Relaxed structures: Fm-3m PbTe(100) on I4/mmm SrO2(001)

5 cells of PbTe(100) on 8 of SrO2(001), with [031] along [110]; the film is strained by −2.9% and −2.9% in the plane and +0.2% along its normal. The learned potential PET-MAD placed the film on the substrate, for up to three pairs of terminations. DFT then relaxed up to 6 Å on each side of the interface, with the rest of the substrate held and the rest of the film rigid, and the same atoms of each slab alone.

The interface (96 O, 35 Pb, 48 Sr and 35 Te atoms), relaxed in r2SCAN+rVV10:
214
Lattice="7.0633 7.0633 0 -7.0633 7.0633 0 0 0 53.76" pbc="T T F"
O -0.004 3.525 6.614
O -3.536 7.056 6.614
O -0.004 7.056 6.614
O 3.528 7.056 6.614
O -3.535 10.588 6.614
O -0.004 10.588 6.614
O 3.528 10.588 6.614
O -0.004 14.12 6.614
Sr -1.77 5.291 7.412
Sr 1.762 5.291 7.412
Sr -5.301 8.822 7.412
Sr -1.77 8.822 7.412
Sr 1.762 8.822 7.412
Sr 5.294 8.822 7.412
Sr -1.77 12.354 7.412
Sr 1.762 12.354 7.412
O -0.003 3.525 8.122
O -3.535 7.057 8.122
O -0.003 7.057 8.122
O 3.528 7.057 8.122
O -3.535 10.588 8.122
O -0.003 10.588 8.122
O 3.528 10.588 8.122
O -0.003 14.12 8.122
O 1.756 1.771 9.965
O -1.775 5.303 9.965
O 1.756 5.303 9.965
O 5.288 5.303 9.965
O -1.775 8.835 9.965
O 1.756 8.835 9.965
O 5.288 8.835 9.965
O 1.756 12.366 9.965
Sr -0.005 3.532 10.716
Sr 3.527 3.532 10.716
Sr -3.536 7.064 10.716
Sr -0.005 7.064 10.716
Sr 3.527 7.064 10.716
Sr 7.059 7.064 10.716
Sr -0.005 10.595 10.716
Sr 3.527 10.596 10.716
O -1.766 1.766 11.457
O 1.766 1.766 11.457
O -5.298 5.298 11.457
O -1.766 5.298 11.457
O 1.766 5.298 11.457
O 5.298 5.298 11.457
O -1.766 8.829 11.457
O 1.766 8.829 11.457
O 0 0 13.279
O -3.532 3.532 13.279
O 0 3.532 13.279
O 3.532 3.532 13.279
O -3.532 7.063 13.279
O 0 7.063 13.279
O 3.532 7.063 13.279
O 0 10.595 13.279
Sr -1.766 1.766 14.028
Sr 1.766 1.766 14.028
Sr -5.298 5.298 14.028
Sr -1.766 5.298 14.028
Sr 1.766 5.298 14.028
Sr 5.298 5.298 14.028
Sr -1.766 8.829 14.028
Sr 1.766 8.829 14.028
O 0 0 14.777
O -3.532 3.532 14.777
O 0 3.532 14.777
O 3.532 3.532 14.777
O -3.532 7.063 14.777
O 0 7.063 14.777
O 3.532 7.063 14.777
O 0 10.595 14.777
O -1.766 1.766 16.599
O 1.766 1.766 16.599
O -5.298 5.298 16.599
O -1.766 5.298 16.599
O 1.766 5.298 16.599
O 5.298 5.298 16.599
O -1.766 8.829 16.599
O 1.766 8.829 16.599
Sr 0 0 17.348
Sr -3.532 3.532 17.348
Sr 0 3.532 17.348
Sr 3.532 3.532 17.348
Sr -3.532 7.063 17.348
Sr 0 7.063 17.348
Sr 3.532 7.063 17.348
Sr 0 10.595 17.348
O -1.766 1.766 18.097
O 1.766 1.766 18.097
O -5.298 5.298 18.097
O -1.766 5.298 18.097
O 1.766 5.298 18.097
O 5.298 5.298 18.097
O -1.766 8.829 18.097
O 1.766 8.829 18.097
O 0 0 19.919
O -3.532 3.532 19.919
O 0 3.532 19.919
O 3.532 3.532 19.919
O -3.532 7.063 19.919
O 0 7.063 19.919
O 3.532 7.063 19.919
O 0 10.595 19.919
Sr 1.767 1.771 20.66
Sr -5.289 5.296 20.66
Sr -1.764 5.304 20.672
Sr 1.76 5.295 20.672
Sr -1.757 8.828 20.672
Sr 1.768 8.82 20.673
Sr 5.293 8.828 20.66
Sr -1.764 12.353 20.66
O -3.528 3.529 21.406
O -0.014 3.549 21.406
O 3.517 7.043 21.406
O -7.059 7.062 21.396
O -3.508 7.078 21.406
O 0.004 7.061 21.414
O -3.528 10.592 21.406
O 0.021 10.573 21.406
O 1.728 1.798 23.188
O -5.266 5.338 23.187
O 5.267 8.791 23.187
O -1.726 12.331 23.186
O -1.797 5.327 23.291
O 1.737 5.267 23.29
O 1.799 8.802 23.289
O -1.735 8.861 23.29
Sr 0.001 0 23.852
Sr -3.531 3.532 23.95
Sr -0.038 3.514 23.952
Sr 3.533 3.532 23.95
Sr 3.55 7.024 23.952
Sr -3.548 7.103 23.951
Sr 0.04 10.612 23.95
Sr 0.001 7.063 24.062
O 1.747 1.776 24.693
O -5.283 5.317 24.692
O 5.287 8.807 24.693
O -1.743 12.348 24.692
O -1.786 5.297 24.796
O 1.769 5.272 24.795
O 1.792 8.826 24.794
O -1.763 8.852 24.795
Te -1.387 2.826 27.587
Te 4.245 5.664 27.587
Te 0.01 7.062 27.607
Te -4.226 8.458 27.587
Te 1.407 11.297 27.587
Pb 1.447 4.264 27.662
Pb -2.789 5.624 27.661
Pb -7.054 7.062 27.726
Pb 2.807 8.501 27.663
Pb -1.43 9.86 27.662
Pb -1.401 2.833 30.737
Pb 4.238 5.65 30.736
Pb -4.218 8.472 30.736
Pb 1.421 11.289 30.736
Te 1.424 4.235 30.801
Te -2.816 5.647 30.801
Te -7.053 7.061 30.802
Pb 0.01 7.061 30.785
Te 2.836 8.475 30.801
Te -1.404 9.887 30.801
Te -1.402 2.823 34.085
Pb 1.423 4.236 34.085
Pb -2.815 5.648 34.085
Te 4.248 5.648 34.085
Pb -7.053 7.061 34.085
Te 0.01 7.061 34.085
Te -4.228 8.474 34.085
Pb 2.836 8.474 34.085
Pb -1.402 9.886 34.085
Te 1.423 11.299 34.085
Pb -1.402 2.823 37.347
Te 1.423 4.236 37.347
Te -2.815 5.648 37.347
Pb 4.248 5.648 37.347
Te -7.053 7.061 37.347
Pb 0.01 7.061 37.347
Pb -4.228 8.474 37.347
Te 2.836 8.474 37.347
Te -1.402 9.886 37.347
Pb 1.423 11.299 37.347
Te -1.402 2.823 40.608
Pb 1.423 4.236 40.608
Pb -2.815 5.648 40.608
Te 4.248 5.648 40.608
Pb -7.053 7.061 40.608
Te 0.01 7.061 40.608
Te -4.228 8.474 40.608
Pb 2.836 8.474 40.608
Pb -1.402 9.886 40.608
Te 1.423 11.299 40.608
Te 1.418 4.232 43.865
Te -2.82 5.645 43.865
Te -7.058 7.058 43.865
Te 2.83 8.47 43.865
Te -1.407 9.883 43.865
Pb -1.407 2.823 44.01
Pb 4.244 5.649 44.01
Pb 0.006 7.061 44.01
Pb -4.232 8.474 44.01
Pb 1.419 11.299 44.01
Pb 1.425 4.238 46.963
Pb -2.813 5.651 46.963
Pb -7.051 7.063 46.963
Pb 2.837 8.476 46.963
Pb -1.401 9.889 46.963
Te -1.4 2.817 47.173
Te 4.251 5.642 47.173
Te 0.013 7.055 47.173
Te -4.225 8.468 47.173
Te 1.425 11.293 47.173

The strained slab of Fm-3m PbTe(100) alone (35 Pb and 35 Te atoms), relaxed in r2SCAN+rVV10:
70
Lattice="7.0633 7.0633 0 -7.0633 7.0633 0 0 0 33.6" pbc="T T F"
Te -1.407 2.828 6.976
Te 4.242 5.653 6.977
Te 0.005 7.066 6.977
Te -4.234 8.476 6.979
Te 1.417 11.303 6.978
Pb 0.003 0.011 7.183
Pb 1.417 4.249 7.184
Pb -2.822 5.662 7.182
Pb 2.83 8.489 7.182
Pb -1.41 9.901 7.183
Pb -1.401 2.82 10.134
Pb 4.247 5.648 10.135
Pb 0.011 7.061 10.135
Pb -4.226 8.472 10.134
Pb 1.424 11.299 10.135
Te 1.421 4.231 10.276
Te -2.815 5.643 10.276
Te -7.053 7.055 10.275
Te 2.835 8.469 10.276
Te -1.404 9.881 10.277
Te -1.403 2.825 13.536
Pb 1.422 4.238 13.536
Pb -2.816 5.65 13.536
Te 4.247 5.65 13.536
Pb -7.054 7.063 13.536
Te 0.01 7.063 13.536
Te -4.229 8.476 13.536
Pb 2.835 8.476 13.536
Pb -1.403 9.888 13.536
Te 1.422 11.301 13.536
Pb -1.403 2.825 16.797
Te 1.422 4.238 16.797
Te -2.816 5.65 16.797
Pb 4.247 5.65 16.797
Te -7.054 7.063 16.797
Pb 0.01 7.063 16.797
Pb -4.229 8.476 16.797
Te 2.835 8.476 16.797
Te -1.403 9.888 16.797
Pb 1.422 11.301 16.797
Te -1.403 2.825 20.059
Pb 1.422 4.238 20.059
Pb -2.816 5.65 20.059
Te 4.247 5.65 20.059
Pb -7.054 7.063 20.059
Te 0.01 7.063 20.059
Te -4.229 8.476 20.059
Pb 2.835 8.476 20.059
Pb -1.403 9.888 20.059
Te 1.422 11.301 20.059
Te 1.417 4.235 23.316
Te -2.821 5.647 23.316
Te -7.059 7.06 23.316
Te 2.83 8.473 23.316
Te -1.408 9.885 23.316
Pb -1.407 2.825 23.46
Pb 4.243 5.651 23.46
Pb 0.005 7.063 23.46
Pb -4.233 8.476 23.46
Pb 1.418 11.301 23.46
Pb 1.424 4.24 26.414
Pb -2.814 5.653 26.414
Pb -7.052 7.066 26.414
Pb 2.837 8.478 26.414
Pb -1.401 9.891 26.414
Te -1.401 2.819 26.623
Te 4.25 5.644 26.623
Te 0.012 7.057 26.623
Te -4.226 8.47 26.623
Te 1.425 11.295 26.623
